Relaxed crystal structures

Ba2HoCu2CoO7 (Pmmm), relaxed in r2SCAN+U:
{"group": "Pmmm", "cell": {"a": 3.833, "b": 3.857, "c": 11.695}, "sites": [["Ba", "2q", 0, 0, 0.3117], ["Ho", "1a", 0, 0, 0], ["Cu", "2t", 0.5, 0.5, 0.1357], ["Co", "1h", 0.5, 0.5, 0.5], ["O", "1d", 0.5, 0, 0.5], ["O", "2r", 0, 0.5, 0.121], ["O", "2s", 0.5, 0, 0.1205], ["O", "2t", 0.5, 0.5, 0.346]]}

Ba2HoCu2CoO7 (Pmc21), relaxed in r2SCAN+U:
{"group": "Pmc2_1", "cell": {"a": 12.063, "b": 5.479, "c": 5.446}, "sites": [["Ho", "2a", 0, 0.7497, 0], ["Ba", "4c", 0.3031, 0.7485, 0.0016], ["Cu", "4c", 0.129, 0.2503, 0.0003], ["Co", "2b", 0.5, 0.1904, 0.9672], ["O", "2b", 0.5, 0.1229, 0.6235], ["O", "4c", 0.355, 0.2778, 0.0107], ["O", "4c", 0.1173, -0.0002, 0.2501], ["O", "4c", 0.1162, 0.5008, 0.2494]]}
